Relaxed crystal structures

Be2Si2Sb3P (C2), relaxed in r2SCAN+rVV10:
{"group": "C2", "cell": {"a": 12.5, "b": 5.638, "c": 5.62, "beta": 116.38}, "sites": [["Be", "4c", 0.1158, 0, 0.8415], ["Si", "4c", 0.1187, 0.5459, 0.3892], ["Sb", "2a", 0, 0.2588, 0], ["Sb", "4c", 0.2494, 0.2731, 0.7743], ["P", "2b", 0, 0.7867, 0.5]]}

Be2Ge2Sb3P (C2), relaxed in r2SCAN+rVV10:
{"group": "C2", "cell": {"a": 12.694, "b": 5.698, "c": 5.677, "beta": 116.49}, "sites": [["Be", "4c", 0.1153, 0, 0.8407], ["Ge", "4c", 0.1199, 0.5452, 0.3891], ["Sb", "2a", 0, 0.2498, 0], ["Sb", "4c", 0.2493, 0.2717, 0.7842], ["P", "2b", 0, 0.7964, 0.5]]}

Be2Si2Bi3P (C2), relaxed in r2SCAN+rVV10:
{"group": "C2", "cell": {"a": 12.828, "b": 5.791, "c": 5.742, "beta": 116.29}, "sites": [["Be", "4c", 0.1118, 0, 0.828], ["Si", "4c", 0.1178, 0.5589, 0.3929], ["Bi", "2a", 0, 0.2643, 0], ["Bi", "4c", 0.2491, 0.28, 0.7811], ["P", "2b", 0, 0.7912, 0.5]]}
